Relaxed surfaces of Y3O2 (P-3m1)

Miller indices refer to the conventional cell with roughly a = 3.7 Å, c = 35.4 Å. A slab's termination, or an adsorbate's site, needn't be the most stable one. Unless it was free, the lattice is the bulk crystal's, which may come from another functional.

A (0001) slab with O4 beyond the crystal's formula (16 O and 18 Y atoms), relaxed in r2SCAN:
34
Lattice="3.6742 0 0 -1.8371 3.182 0 0 0 65.3469" pbc="T T F"
Y 1.837 1.061 7.684
O 0 2.121 8.253
O 1.837 1.061 9.984
Y 0 2.121 10.584
O 0 0 12.027
Y 1.837 1.061 13.482
O 0 2.121 14.079
O 1.837 1.061 15.794
Y 0 2.121 16.397
O 0 0 17.842
Y 1.837 1.061 19.294
O 0 2.121 19.886
O 1.837 1.061 21.647
Y 0 2.121 22.229
Y 1.837 1.061 25.46
Y 0 2.121 28.326
Y 1.837 1.061 31.214
Y 0 2.121 34.133
Y 1.837 1.061 37.022
Y 0 2.121 39.887
Y 1.837 1.061 43.118
O 0 2.121 43.7
O 1.837 1.061 45.462
Y 0 2.121 46.053
O 0 0 47.505
Y 1.837 1.061 48.95
O 0 2.121 49.553
O 1.837 1.061 51.268
Y 0 2.121 51.865
O 0 0 53.32
Y 1.837 1.061 54.763
O 0 2.121 55.364
O 1.837 1.061 57.094
Y 0 2.121 57.663

A (0001) slab with Y2O2 beyond the crystal's formula (10 O and 14 Y atoms, net moment 2 μB), relaxed in r2SCAN:
24
Lattice="3.6742 0 0 -1.8371 3.182 0 0 0 53.6847" pbc="T T F"
Y 1.837 1.061 7.659
O 0 2.121 8.227
O 1.837 1.061 9.958
Y 0 2.121 10.56
O 0 0 12.003
Y 1.837 1.061 13.458
O 0 2.121 14.049
O 1.837 1.061 15.81
Y 0 2.121 16.394
Y 1.837 1.061 19.626
Y 0 2.121 22.493
Y 1.837 1.061 25.382
Y 0 2.121 28.303
Y 1.837 1.061 31.192
Y 0 2.121 34.059
Y 1.837 1.061 37.291
O 0 2.121 37.875
O 1.837 1.061 39.636
Y 0 2.121 40.227
O 0 0 41.681
Y 1.837 1.061 43.125
O 0 2.121 43.726
O 1.837 1.061 45.457
Y 0 2.121 46.025

A (0001) slab with Y4 beyond the crystal's formula (12 O and 22 Y atoms, net moment 2 μB), relaxed in r2SCAN:
34
Lattice="3.6742 0 0 -1.8371 3.182 0 0 0 77.5315" pbc="T T F"
Y 1.837 1.061 7.654
O 0 2.121 8.213
O 1.837 1.061 9.991
Y 0 2.121 10.573
Y 1.837 1.061 13.799
Y 0 2.121 16.668
Y 1.837 1.061 19.557
Y 0 2.121 22.479
Y 1.837 1.061 25.371
Y 0 2.121 28.238
Y 1.837 1.061 31.474
O 0 2.121 32.053
O 1.837 1.061 33.815
Y 0 2.121 34.409
O 0 0 35.857
Y 1.837 1.061 37.308
O 0 2.121 37.908
O 1.837 1.061 39.624
Y 0 2.121 40.224
O 0 0 41.675
Y 1.837 1.061 43.123
O 0 2.121 43.718
O 1.837 1.061 45.479
Y 0 2.121 46.059
Y 1.837 1.061 49.294
Y 0 2.121 52.162
Y 1.837 1.061 55.053
Y 0 2.121 57.975
Y 1.837 1.061 60.864
Y 0 2.121 63.731
Y 1.837 1.061 66.956
O 0 2.121 67.537
O 1.837 1.061 69.316
Y 0 2.121 69.876

A (0001) slab with Y5 beyond the crystal's formula (10 O and 20 Y atoms), relaxed in r2SCAN:
30
Lattice="3.6742 0 0 -1.8371 3.182 0 0 0 72.8206" pbc="T T F"
O 1.837 1.061 7.757
Y 0 2.121 8.281
Y 1.837 1.061 11.443
Y 0 2.121 14.32
Y 1.837 1.061 17.218
Y 0 2.121 20.135
Y 1.837 1.061 23.022
Y 0 2.121 25.888
Y 1.837 1.061 29.122
O 0 2.121 29.7
O 1.837 1.061 31.461
Y 0 2.121 32.057
O 0 0 33.504
Y 1.837 1.061 34.953
O 0 2.121 35.553
O 1.837 1.061 37.269
Y 0 2.121 37.868
O 0 0 39.318
Y 1.837 1.061 40.765
O 0 2.121 41.361
O 1.837 1.061 43.122
Y 0 2.121 43.7
Y 1.837 1.061 46.934
Y 0 2.121 49.8
Y 1.837 1.061 52.687
Y 0 2.121 55.604
Y 1.837 1.061 58.502
Y 0 2.121 61.38
Y 1.837 1.061 64.541
O 0 2.121 65.065

A (0001) slab with Y11 beyond the crystal's formula (22 O and 44 Y atoms), relaxed in r2SCAN:
66
Lattice="3.6742 0 0 0 6.3639 0 0 0 77.5315" pbc="T T F"
Y 0 4.249 7.7
Y 1.837 1.06 7.846
O 0 2.174 8.357
O 1.837 5.219 8.412
O 1.837 1.059 10.091
Y 0 2.079 10.724
Y 1.837 5.322 10.704
Y 0 4.228 13.698
Y 1.837 1.057 13.897
Y 0 2.122 16.694
Y 1.837 5.287 16.666
Y 1.837 1.053 19.547
Y 0 4.246 19.584
Y 0 2.12 22.485
Y 1.837 5.304 22.495
Y 1.837 1.062 25.376
Y 0 4.239 25.374
Y 0 2.121 28.244
Y 1.837 5.303 28.242
Y 1.837 1.06 31.478
Y 0 4.242 31.478
O 0 2.121 32.056
O 1.837 5.303 32.057
O 1.837 1.06 33.817
O 0 4.242 33.817
Y 0 2.121 34.413
Y 1.837 5.303 34.413
O 1.837 3.181 35.86
O 0 6.363 35.86
Y 1.837 1.06 37.31
Y 0 4.242 37.31
O 0 2.121 37.91
O 1.837 5.303 37.91
O 1.837 1.06 39.625
O 0 4.242 39.625
Y 0 2.121 40.225
Y 1.837 5.303 40.225
O 1.837 3.181 41.675
O 0 6.363 41.675
Y 1.837 1.06 43.122
Y 0 4.242 43.122
O 0 2.121 43.718
O 1.837 5.302 43.717
O 1.837 1.06 45.478
O 0 4.242 45.478
Y 0 2.12 46.057
Y 1.837 5.302 46.057
Y 1.837 1.059 49.294
Y 0 4.241 49.291
Y 0 2.123 52.161
Y 1.837 5.301 52.16
Y 1.837 1.058 55.039
Y 0 4.243 55.05
Y 0 2.115 57.951
Y 1.837 5.309 57.99
Y 0 4.24 60.843
Y 1.837 1.075 60.87
Y 1.837 5.305 63.64
Y 0 2.134 63.841
Y 1.837 1.039 66.834
Y 0 4.282 66.814
O 1.837 5.302 67.447
O 1.837 1.142 69.126
O 0 4.186 69.18
Y 1.837 5.301 69.691
Y 0 2.112 69.839

A (0001) slab with Y11 beyond the crystal's formula (22 O and 44 Y atoms), relaxed in r2SCAN:
66
Lattice="3.6742 0 0 0 6.3639 0 0 0 77.5315" pbc="T T F"
Y 1.837 1.073 7.733
Y 0 4.201 7.721
O 0 2.101 8.238
O 1.837 1.022 10.001
O 0 4.276 9.964
Y 0 2.123 10.585
Y 1.837 5.294 10.672
Y 1.837 1.052 13.807
Y 0 4.239 13.822
Y 0 2.111 16.673
Y 1.837 5.296 16.679
Y 1.837 1.052 19.564
Y 0 4.233 19.561
Y 0 2.115 22.486
Y 1.837 5.297 22.485
Y 1.837 1.056 25.374
Y 0 4.238 25.374
Y 0 2.12 28.241
Y 1.837 5.302 28.241
Y 1.837 1.06 31.475
Y 0 4.242 31.475
O 0 2.121 32.054
O 1.837 5.303 32.054
O 1.837 1.061 33.815
O 0 4.242 33.815
Y 0 2.121 34.41
Y 1.837 5.303 34.41
O 0 0 35.858
O 1.837 3.182 35.858
Y 1.837 1.061 37.307
Y 0 4.242 37.307
O 0 2.121 37.908
O 1.837 5.303 37.908
O 1.837 1.061 39.623
O 0 4.243 39.623
Y 0 2.121 40.223
Y 1.837 5.303 40.223
O 0 0 41.673
O 1.837 3.182 41.673
Y 1.837 1.061 43.12
Y 0 4.243 43.12
O 0 2.121 43.715
O 1.837 5.303 43.715
O 1.837 1.061 45.476
O 0 4.243 45.476
Y 0 2.122 46.055
Y 1.837 5.304 46.055
Y 1.837 1.062 49.289
Y 0 4.244 49.289
Y 0 2.125 52.156
Y 1.837 5.308 52.156
Y 1.837 1.067 55.045
Y 0 4.249 55.044
Y 0 2.131 57.969
Y 1.837 5.311 57.966
Y 1.837 1.068 60.851
Y 0 4.253 60.857
Y 0 2.124 63.708
Y 1.837 5.311 63.723
Y 1.837 1.068 66.858
Y 0 4.24 66.946
O 1.837 5.34 67.53
O 0 2.085 67.567
O 0 4.261 69.293
Y 0 2.16 69.809
Y 1.837 5.288 69.798
